Relaxed structures from a DFT study of W on Al's site at the 1/2⟨110⟩ edge dislocation in Al (Fm-3m)

They can include metastable forms and reference structures, such as a clean host or a free molecule. Learned potentials proposed many of the starting structures, and made any amorphous part.

The defect in the dipole's cell (Al743W), relaxed in PBEsol with the first 506 atoms held:
744
Lattice="44.2214 0 0 0.0733 27.8419 2.4589 0 0 9.8355" pbc="T T T"
Al 5.705 1.381 0.748
Al 17.616 1.38 0.744
Al 8.663 1.494 0.717
Al 11.652 1.538 0.703
Al 14.649 1.497 0.713
Al 41.128 0.952 0.814
Al 44.054 1.094 0.795
Al 2.763 1.239 0.775
Al 20.571 1.227 0.774
Al 29.549 7.71 0.784
Al 32.38 7.662 0.786
Al 35.214 7.672 0.785
Al 38.047 7.735 0.78
Al 26.724 7.805 0.781
Al 40.875 7.838 0.775
Al 23.913 7.932 0.781
Al 43.688 7.966 0.775
Al 2.254 8.104 0.787
Al 21.132 8.079 0.795
Al 18.395 8.247 0.841
Al 4.997 8.258 0.827
Al 7.69 8.405 0.917
Al 15.707 8.394 0.939
Al 10.361 8.413 1.019
Al 13.035 8.398 1.031
Al 7.086 3.719 1.524
Al 16.238 3.718 1.517
Al 10.112 3.793 1.476
Al 13.195 3.79 1.47
Al 39.597 3.172 1.621
Al 42.499 3.298 1.605
Al 1.188 3.435 1.587
Al 22.164 3.411 1.589
Al 4.118 3.578 1.564
Al 19.221 3.568 1.561
Al 30.992 10.008 1.591
Al 33.796 9.988 1.591
Al 36.602 10.023 1.591
Al 28.193 10.083 1.593
Al 39.405 10.11 1.591
Al 25.406 10.202 1.598
Al 42.198 10.234 1.595
Al 0.751 10.38 1.605
Al 22.637 10.352 1.61
Al 3.505 10.539 1.625
Al 19.889 10.521 1.634
Al 41.995 17.297 1.618
Al 0.529 17.454 1.637
Al 3.306 17.599 1.646
Al 20.097 17.596 1.641
Al 6.101 17.719 1.649
Al 17.312 17.719 1.646
Al 8.904 17.8 1.65
Al 11.71 17.828 1.65
Al 14.514 17.8 1.649
Al 6.241 10.697 1.658
Al 17.155 10.689 1.668
Al 8.977 10.79 1.696
Al 11.7 10.8 1.716
Al 14.421 10.78 1.704
Al 11.655 6.036 2.095
Al 8.524 6.027 2.199
Al 14.783 6.018 2.173
Al 5.454 5.922 2.335
Al 17.883 5.912 2.322
Al 32.364 5.342 2.441
Al 29.497 5.393 2.436
Al 35.23 5.352 2.439
Al 38.097 5.42 2.431
Al 26.625 5.492 2.425
Al 40.967 5.527 2.42
Al 23.745 5.62 2.411
Al 43.842 5.652 2.407
Al 2.512 5.784 2.388
Al 20.845 5.761 2.386
Al 37.968 12.394 2.403
Al 40.745 12.508 2.413
Al 24.095 12.63 2.425
Al 43.51 12.657 2.426
Al 2.047 12.819 2.445
Al 21.346 12.799 2.448
Al 1.468 26.739 2.443
Al 4.394 26.88 2.424
Al 19.069 26.879 2.423
Al 7.321 27.003 2.404
Al 16.133 27.007 2.401
Al 4.802 12.976 2.467
Al 18.598 12.964 2.473
Al 7.563 13.094 2.491
Al 10.326 13.146 2.512
Al 13.083 13.143 2.515
Al 15.841 13.085 2.497
Al 43.249 19.729 2.456
Al 1.818 19.867 2.466
Al 4.633 19.992 2.464
Al 18.784 19.995 2.46
Al 7.463 20.091 2.46
Al 10.297 20.148 2.455
Al 13.13 20.15 2.454
Al 15.961 20.096 2.456
Al 42.76 26.595 2.463
Al 1.297 1.166 3.244
Al 4.233 1.311 3.221
Al 19.095 1.305 3.219
Al 7.181 1.444 3.191
Al 16.135 1.446 3.186
Al 10.153 1.526 3.166
Al 13.155 1.528 3.164
Al 30.964 7.679 3.245
Al 33.797 7.66 3.245
Al 36.631 7.697 3.241
Al 28.135 7.753 3.241
Al 39.463 7.782 3.236
Al 25.316 7.866 3.239
Al 42.284 7.9 3.233
Al 0.865 8.034 3.237
Al 22.517 8.003 3.244
Al 42.077 14.936 3.246
Al 42.591 1.023 3.263
Al 3.632 8.179 3.261
Al 19.757 8.16 3.271
Al 6.349 8.34 3.325
Al 17.047 8.333 3.343
Al 0.611 15.098 3.266
Al 20.027 15.244 3.281
Al 3.373 15.255 3.282
Al 6.145 15.385 3.292
Al 17.263 15.379 3.293
Al 8.927 15.467 3.3
Al 11.709 15.494 3.305
Al 14.488 15.464 3.302
Al 0.233 22.114 3.297
Al 3.112 22.243 3.283
Al 5.983 22.359 3.272
Al 8.851 22.444 3.263
Al 14.583 22.448 3.261
Al 17.453 22.364 3.269
Al 11.717 22.477 3.258
Al 9.027 8.428 3.433
Al 11.697 8.394 3.499
Al 14.37 8.41 3.452
Al 11.652 3.796 3.923
Al 2.65 3.506 4.036
Al 20.697 3.488 4.035
Al 17.735 3.647 4
Al 5.596 3.651 4.005
Al 8.59 3.769 3.958
Al 14.726 3.768 3.95
Al 32.394 9.991 4.05
Al 35.199 9.999 4.049
Al 38.005 10.061 4.05
Al 38.147 3.118 4.088
Al 41.047 3.233 4.072
Al 23.627 3.337 4.059
Al 43.952 3.366 4.055
Al 29.592 10.04 4.051
Al 26.798 10.138 4.054
Al 40.803 10.168 4.051
Al 24.019 10.274 4.062
Al 43.587 10.305 4.057
Al 21.261 10.434 4.079
Al 2.13 10.458 4.072
Al 4.874 10.62 4.099
Al 18.521 10.609 4.109
Al 15.787 10.747 4.146
Al 7.609 10.757 4.136
Al 43.371 17.377 4.088
Al 1.915 17.529 4.102
Al 4.702 17.663 4.107
Al 18.706 17.662 4.103
Al 7.502 17.765 4.108
Al 10.307 17.821 4.109
Al 13.113 17.821 4.108
Al 15.914 17.766 4.107
Al 42.873 24.327 4.119
Al 1.567 24.467 4.101
Al 4.472 24.598 4.084
Al 18.979 24.6 4.082
Al 7.372 24.71 4.068
Al 16.072 24.715 4.065
Al 10.271 24.779 4.057
Al 13.17 24.782 4.056
Al 10.341 10.801 4.169
Al 13.059 10.794 4.173
Al 10.096 6.039 4.586
Al 13.213 6.032 4.57
Al 6.968 5.985 4.738
Al 16.353 5.978 4.715
Al 19.376 5.836 4.822
Al 3.973 5.853 4.828
Al 11.724 27.094 4.846
Al 33.797 5.339 4.899
Al 28.062 5.438 4.89
Al 30.931 5.361 4.898
Al 36.663 5.38 4.894
Al 39.532 5.47 4.885
Al 25.187 5.554 4.878
Al 42.403 5.588 4.873
Al 1.063 5.718 4.858
Al 22.299 5.689 4.859
Al 39.358 12.445 4.867
Al 42.129 12.58 4.878
Al 0.669 12.738 4.894
Al 22.72 12.714 4.894
Al 3.424 12.899 4.914
Al 19.973 12.884 4.919
Al 6.181 13.042 4.938
Al 17.221 13.032 4.944
Al 0.419 19.799 4.922
Al 3.223 19.931 4.925
Al 6.047 20.046 4.921
Al 17.374 20.05 4.917
Al 8.88 20.126 4.916
Al 14.546 20.129 4.914
Al 11.713 20.156 4.913
Al 41.292 26.522 4.933
Al 44.226 26.667 4.911
Al 2.931 26.811 4.892
Al 20.538 26.804 4.893
Al 5.857 26.946 4.872
Al 17.601 26.947 4.871
Al 8.787 27.05 4.854
Al 14.664 27.054 4.852
Al 8.945 13.128 4.961
Al 14.462 13.121 4.967
Al 11.705 13.151 4.976
Al 8.663 1.494 5.635
Al 11.652 1.538 5.621
Al 14.649 1.497 5.631
Al 41.128 0.952 5.732
Al 44.054 1.094 5.713
Al 2.763 1.239 5.692
Al 20.571 1.227 5.692
Al 5.705 1.381 5.666
Al 17.616 1.38 5.662
Al 29.549 7.71 5.702
Al 32.38 7.662 5.704
Al 35.214 7.672 5.702
Al 38.047 7.735 5.698
Al 26.724 7.805 5.698
Al 40.875 7.838 5.693
Al 23.913 7.932 5.698
Al 43.688 7.966 5.693
Al 2.254 8.104 5.704
Al 21.132 8.079 5.712
Al 4.997 8.258 5.745
Al 40.7 14.858 5.694
Al 43.454 15.017 5.716
Al 1.99 15.178 5.734
Al 21.405 15.164 5.73
Al 4.758 15.325 5.746
Al 18.647 15.317 5.747
Al 1.674 22.179 5.749
Al 4.548 22.304 5.736
Al 18.89 22.308 5.734
Al 7.418 22.407 5.726
Al 16.018 22.412 5.723
Al 10.284 22.468 5.719
Al 13.15 22.47 5.718
Al 18.395 8.247 5.759
Al 7.69 8.405 5.835
Al 7.536 15.433 5.756
Al 15.876 15.428 5.757
Al 10.318 15.488 5.762
Al 13.099 15.486 5.763
Al 43.008 22.048 5.767
Al 10.361 8.413 5.937
Al 13.035 8.397 5.948
Al 15.707 8.394 5.856
Al 7.086 3.719 6.442
Al 16.238 3.718 6.435
Al 10.112 3.792 6.393
Al 13.195 3.789 6.388
Al 39.597 3.172 6.539
Al 42.499 3.298 6.522
Al 1.188 3.435 6.505
Al 22.164 3.411 6.507
Al 4.118 3.578 6.481
Al 19.221 3.568 6.479
Al 30.992 10.008 6.509
Al 33.796 9.988 6.508
Al 36.602 10.023 6.508
Al 28.193 10.083 6.511
Al 39.405 10.11 6.509
Al 25.406 10.202 6.516
Al 42.198 10.234 6.512
Al 0.751 10.38 6.522
Al 22.637 10.352 6.528
Al 3.505 10.539 6.543
Al 41.995 17.297 6.536
Al 5.922 24.658 6.534
Al 17.525 24.662 6.532
Al 8.822 24.752 6.52
Al 11.72 24.79 6.514
Al 14.621 24.756 6.518
Al 19.889 10.521 6.552
Al 6.241 10.697 6.576
Al 17.155 10.689 6.586
Al 8.977 10.79 6.614
Al 11.7 10.8 6.634
Al 14.421 10.78 6.622
Al 0.529 17.454 6.555
Al 3.306 17.599 6.564
Al 20.097 17.596 6.559
Al 6.101 17.719 6.567
Al 17.312 17.719 6.564
Al 8.904 17.8 6.567
Al 11.71 17.828 6.567
Al 14.514 17.8 6.566
Al 0.112 24.398 6.568
Al 3.02 24.534 6.551
Al 11.655 6.036 7.013
Al 8.525 6.027 7.116
Al 14.782 6.018 7.09
Al 17.883 5.912 7.24
Al 38.097 5.42 7.349
Al 26.625 5.492 7.343
Al 40.967 5.527 7.338
Al 23.745 5.62 7.328
Al 43.842 5.652 7.325
Al 2.512 5.784 7.306
Al 20.845 5.761 7.304
Al 5.454 5.922 7.253
Al 37.968 12.394 7.321
Al 40.745 12.508 7.331
Al 24.095 12.63 7.343
Al 43.51 12.657 7.344
Al 4.394 26.88 7.342
Al 19.069 26.879 7.341
Al 7.321 27.003 7.321
Al 16.133 27.007 7.319
Al 10.255 27.081 7.307
Al 13.195 27.084 7.307
Al 32.364 5.342 7.358
Al 29.497 5.393 7.354
Al 35.23 5.352 7.356
Al 2.047 12.819 7.362
Al 21.346 12.799 7.365
Al 4.802 12.976 7.385
Al 18.598 12.964 7.391
Al 7.563 13.094 7.408
Al 10.326 13.146 7.43
Al 13.083 13.143 7.433
Al 15.841 13.085 7.415
Al 43.249 19.729 7.374
Al 1.818 19.867 7.383
Al 4.633 19.992 7.382
Al 18.784 19.995 7.377
Al 7.463 20.091 7.377
Al 10.297 20.148 7.373
Al 13.13 20.15 7.372
Al 15.961 20.096 7.374
Al 42.76 26.595 7.38
Al 1.468 26.739 7.361
Al 4.233 1.311 8.139
Al 19.095 1.305 8.136
Al 7.181 1.444 8.108
Al 16.135 1.446 8.104
Al 10.153 1.526 8.083
Al 13.154 1.528 8.081
Al 42.591 1.023 8.18
Al 1.297 1.166 8.161
Al 30.964 7.68 8.162
Al 33.797 7.66 8.162
Al 36.631 7.697 8.159
Al 28.135 7.753 8.158
Al 39.463 7.782 8.153
Al 25.316 7.866 8.156
Al 42.284 7.9 8.15
Al 0.865 8.034 8.155
Al 22.518 8.003 8.161
Al 3.632 8.179 8.178
Al 19.757 8.159 8.188
Al 6.349 8.34 8.242
Al 42.077 14.936 8.164
Al 0.611 15.098 8.184
Al 20.027 15.244 8.198
Al 3.373 15.255 8.199
Al 6.145 15.385 8.21
Al 17.263 15.379 8.211
Al 8.927 15.467 8.218
Al 11.709 15.494 8.223
Al 14.488 15.464 8.22
Al 0.233 22.114 8.215
Al 3.112 22.243 8.201
Al 5.983 22.359 8.19
Al 8.851 22.444 8.18
Al 14.583 22.448 8.178
Al 17.453 22.364 8.187
Al 11.717 22.477 8.176
Al 17.047 8.334 8.26
Al 9.026 8.428 8.35
Al 11.697 8.394 8.416
Al 14.37 8.41 8.369
Al 11.652 3.796 8.841
Al 17.735 3.647 8.917
Al 5.597 3.651 8.922
Al 8.59 3.769 8.875
Al 14.726 3.768 8.867
Al 38.147 3.118 9.005
Al 41.047 3.233 8.989
Al 23.627 3.337 8.976
Al 43.952 3.366 8.972
Al 2.649 3.506 8.953
Al 20.697 3.488 8.953
Al 29.592 10.04 8.968
Al 32.394 9.991 8.967
Al 35.199 9.999 8.967
Al 26.798 10.138 8.971
Al 38.005 10.061 8.967
Al 40.803 10.168 8.969
Al 24.019 10.274 8.979
Al 43.587 10.305 8.975
Al 21.261 10.434 8.996
Al 2.13 10.458 8.99
Al 4.874 10.62 9.017
Al 18.522 10.609 9.026
Al 43.371 17.377 9.005
Al 1.915 17.529 9.019
Al 4.702 17.663 9.024
Al 18.706 17.662 9.021
Al 7.502 17.765 9.025
Al 10.307 17.821 9.026
Al 13.113 17.821 9.025
Al 15.914 17.766 9.024
Al 42.874 24.327 9.037
Al 1.567 24.467 9.018
Al 4.472 24.598 9.001
Al 18.979 24.6 8.999
Al 7.372 24.71 8.985
Al 16.072 24.715 8.983
Al 10.271 24.779 8.975
Al 13.17 24.782 8.974
Al 15.787 10.747 9.063
Al 7.609 10.757 9.053
Al 10.341 10.801 9.086
Al 13.059 10.794 9.09
Al 10.095 6.039 9.503
Al 13.213 6.032 9.488
Al 16.352 5.978 9.631
Al 19.376 5.836 9.739
Al 3.973 5.853 9.745
Al 6.968 5.985 9.654
Al 33.797 5.339 9.816
Al 28.062 5.438 9.807
Al 30.931 5.361 9.815
Al 36.663 5.38 9.811
Al 39.532 5.47 9.802
Al 25.187 5.554 9.795
Al 42.403 5.588 9.79
Al 1.063 5.718 9.775
Al 22.299 5.689 9.777
Al 39.358 12.445 9.784
Al 42.129 12.58 9.795
Al 0.669 12.738 9.811
Al 22.72 12.714 9.812
Al 3.424 12.899 9.832
Al 19.973 12.884 9.837
Al 0.419 19.799 9.839
Al 3.223 19.932 9.842
Al 6.047 20.046 9.838
Al 17.374 20.05 9.834
Al 8.88 20.126 9.833
Al 14.546 20.129 9.831
Al 11.713 20.156 9.83
Al 44.226 26.667 9.828
Al 2.931 26.811 9.81
Al 20.538 26.804 9.81
Al 5.857 26.946 9.79
Al 17.601 26.948 9.788
Al 8.787 27.05 9.771
Al 11.724 27.094 9.764
Al 14.664 27.054 9.77
Al 6.181 13.042 9.855
Al 17.221 13.032 9.861
Al 8.945 13.128 9.878
Al 14.462 13.122 9.884
Al 11.705 13.151 9.893
Al 41.292 26.522 9.85
Al 40.7 14.858 10.611
Al 43.454 15.017 10.633
Al 21.405 15.164 10.648
Al 7.418 22.407 10.643
Al 16.018 22.412 10.64
Al 10.284 22.468 10.636
Al 13.15 22.47 10.635
Al 1.99 15.178 10.651
Al 4.758 15.325 10.664
Al 18.647 15.317 10.664
Al 7.536 15.433 10.673
Al 15.876 15.428 10.674
Al 10.318 15.488 10.68
Al 13.099 15.486 10.681
Al 43.008 22.048 10.684
Al 1.674 22.179 10.666
Al 4.548 22.304 10.654
Al 18.89 22.308 10.651
Al 17.525 24.662 11.449
Al 8.822 24.751 11.437
Al 11.72 24.79 11.431
Al 14.621 24.756 11.435
Al 0.112 24.398 11.485
Al 3.02 24.534 11.468
Al 5.922 24.658 11.452
Al 10.255 27.081 12.225
Al 13.195 27.084 12.224
Al 38.2 0.819 0.839
Al 26.464 0.902 0.835
Al 23.527 1.055 0.802
Al 32.341 0.74 0.878
Al 35.275 0.741 0.861
Al 29.393 0.797 0.87
Al 33.773 17.048 1.518
Al 36.502 17.049 1.534
Al 28.349 17.128 1.548
Al 31.067 17.106 1.535
Al 33.805 3.034 1.65
Al 27.992 3.138 1.637
Al 30.899 3.058 1.649
Al 36.701 3.074 1.64
Al 25.085 3.26 1.615
Al 39.251 17.134 1.581
Al 25.606 17.255 1.577
Al 22.861 17.441 1.616
Al 32.387 19.527 2.12
Al 29.738 19.521 2.21
Al 35.087 19.452 2.164
Al 37.785 19.425 2.312
Al 27.059 19.519 2.326
Al 32.406 12.328 2.389
Al 35.185 12.338 2.392
Al 29.63 12.376 2.394
Al 26.857 12.479 2.406
Al 40.493 19.576 2.415
Al 24.357 19.717 2.42
Al 22.017 26.722 2.447
Al 21.588 19.869 2.452
Al 36.861 26.319 2.532
Al 27.935 26.399 2.527
Al 39.821 26.45 2.489
Al 24.981 26.539 2.486
Al 30.9 26.326 2.586
Al 33.887 26.285 2.557
Al 22.053 1.139 3.247
Al 31.038 14.702 3.174
Al 33.794 14.676 3.172
Al 36.55 14.708 3.192
Al 28.283 14.766 3.196
Al 39.317 14.791 3.221
Al 25.53 14.908 3.222
Al 33.815 0.744 3.33
Al 30.864 0.771 3.341
Al 36.739 0.774 3.309
Al 27.924 0.854 3.314
Al 39.664 0.882 3.284
Al 24.997 0.977 3.279
Al 22.78 15.077 3.254
Al 41.544 21.978 3.32
Al 23.251 22.109 3.314
Al 20.341 22.247 3.282
Al 38.555 21.84 3.406
Al 26.261 21.942 3.355
Al 35.371 21.798 3.534
Al 29.41 21.878 3.512
Al 32.234 21.832 3.567
Al 32.426 17.034 3.977
Al 29.705 17.068 3.992
Al 35.132 17.052 3.971
Al 37.871 17.084 4.015
Al 26.978 17.186 4.02
Al 32.352 3.036 4.111
Al 35.256 3.048 4.106
Al 29.445 3.091 4.105
Al 26.537 3.197 4.087
Al 40.618 17.215 4.061
Al 24.238 17.354 4.057
Al 21.484 17.525 4.088
Al 24.886 24.277 4.127
Al 21.905 24.458 4.109
Al 36.917 24.041 4.18
Al 27.898 24.129 4.195
Al 39.931 24.179 4.151
Al 33.826 24.03 4.255
Al 30.862 24.13 4.373
Al 33.746 19.482 4.581
Al 31.091 19.401 4.679
Al 36.431 19.42 4.688
Al 28.43 19.504 4.714
Al 39.129 19.495 4.828
Al 25.73 19.626 4.843
Al 33.792 12.329 4.85
Al 28.245 12.425 4.86
Al 31.018 12.354 4.851
Al 36.576 12.361 4.856
Al 25.475 12.55 4.873
Al 41.862 19.655 4.899
Al 22.981 19.796 4.896
Al 20.19 19.936 4.916
Al 23.496 26.63 4.924
Al 35.379 26.29 4.998
Al 29.4 26.382 5.037
Al 38.344 26.376 4.968
Al 26.457 26.464 4.965
Al 32.406 26.333 5.054
Al 29.662 14.732 5.643
Al 32.415 14.688 5.63
Al 35.171 14.687 5.636
Al 23.525 1.059 5.723
Al 37.936 14.739 5.662
Al 26.905 14.828 5.666
Al 24.154 14.99 5.696
Al 32.336 0.743 5.799
Al 29.396 0.8 5.791
Al 35.279 0.751 5.784
Al 38.203 0.825 5.757
Al 26.462 0.907 5.759
Al 40.071 21.906 5.808
Al 24.724 22.028 5.795
Al 21.786 22.18 5.752
Al 37.005 21.795 5.932
Al 27.737 21.879 5.896
Al 30.839 21.812 6.041
Al 33.885 21.796 6.046
Al 31.068 17.048 6.442
Al 33.783 17.039 6.437
Al 25.087 3.26 6.535
Al 36.504 17.046 6.451
Al 28.34 17.111 6.468
Al 39.248 17.135 6.497
Al 25.604 17.259 6.496
Al 22.86 17.442 6.532
Al 33.802 3.033 6.57
Al 27.994 3.139 6.556
Al 30.9 3.055 6.57
Al 36.701 3.075 6.559
Al 38.437 24.105 6.628
Al 26.348 24.2 6.625
Al 41.407 24.253 6.591
Al 23.385 24.373 6.58
Al 20.441 24.531 6.553
Al 35.431 24.028 6.678
Al 32.376 24.05 6.797
Al 29.347 24.075 6.769
Al 29.74 19.436 7.14
Al 35.129 19.417 7.092
Al 32.441 19.46 7.086
Al 37.802 19.421 7.226
Al 32.404 12.332 7.309
Al 35.183 12.338 7.309
Al 29.631 12.379 7.313
Al 26.858 12.482 7.324
Al 27.06 19.523 7.255
Al 40.498 19.575 7.332
Al 24.349 19.709 7.334
Al 21.584 19.867 7.367
Al 36.873 26.335 7.445
Al 39.822 26.447 7.41
Al 24.971 26.552 7.402
Al 22.017 26.718 7.369
Al 30.897 26.331 7.495
Al 33.906 26.311 7.48
Al 27.924 26.412 7.457
Al 31.039 14.695 8.096
Al 33.79 14.679 8.087
Al 36.556 14.696 8.106
Al 28.284 14.769 8.111
Al 39.32 14.788 8.138
Al 25.524 14.896 8.14
Al 27.933 0.841 8.233
Al 36.744 0.779 8.233
Al 39.665 0.884 8.202
Al 24.994 0.979 8.2
Al 22.05 1.141 8.165
Al 22.778 15.077 8.17
Al 41.546 21.979 8.241
Al 23.25 22.102 8.22
Al 20.341 22.247 8.203
Al 30.864 0.742 8.253
Al 33.805 0.729 8.252
Al 38.564 21.838 8.311
Al 26.291 21.933 8.341
Al 29.38 21.806 8.516
Al 35.371 21.77 8.506
Al 32.355 21.802 8.57
Al 32.419 17.042 8.901
Al 35.145 17.018 8.898
Al 29.708 17.081 8.916
Al 37.882 17.071 8.934
Al 26.962 17.154 8.938
Al 32.348 3.031 9.03
Al 35.251 3.045 9.023
Al 29.45 3.086 9.024
Al 26.542 3.193 9.003
Al 40.622 17.212 8.976
Al 24.227 17.346 8.976
Al 21.479 17.52 9.008
Al 21.91 24.454 9.022
Al 36.932 24.043 9.116
Al 27.827 24.138 9.12
Al 39.929 24.177 9.063
Al 24.87 24.279 9.06
Al 30.868 24.028 9.233
Al 33.938 24.07 9.162
Al 33.809 19.395 9.52
Al 31.083 19.49 9.532
Al 28.384 19.422 9.645
Al 36.472 19.398 9.618
Al 31.017 12.35 9.772
Al 33.792 12.331 9.767
Al 28.247 12.425 9.777
Al 36.575 12.361 9.774
Al 25.476 12.549 9.79
Al 39.145 19.49 9.751
Al 25.703 19.611 9.755
Al 41.868 19.656 9.817
Al 22.969 19.787 9.816
Al 20.188 19.937 9.835
Al 23.502 26.63 9.843
Al 29.415 26.337 9.931
Al 32.393 26.29 9.944
Al 35.398 26.31 9.931
Al 38.341 26.378 9.886
Al 26.448 26.471 9.889
Al 29.664 14.75 10.564
Al 32.412 14.7 10.552
Al 35.167 14.687 10.557
Al 37.934 14.74 10.586
Al 26.906 14.828 10.587
Al 24.151 14.985 10.615
Al 40.069 21.908 10.726
Al 24.711 22.021 10.706
Al 21.79 22.179 10.67
W 30.866 21.802 10.94
Al 33.754 21.794 10.942
Al 37.023 21.797 10.853
Al 27.941 21.852 10.866
Al 26.403 24.167 11.532
Al 41.402 24.253 11.508
Al 23.382 24.376 11.501
Al 20.446 24.53 11.469
Al 32.309 24.03 11.648
Al 35.371 24 11.598
Al 29.429 24.066 11.617
Al 38.443 24.111 11.551
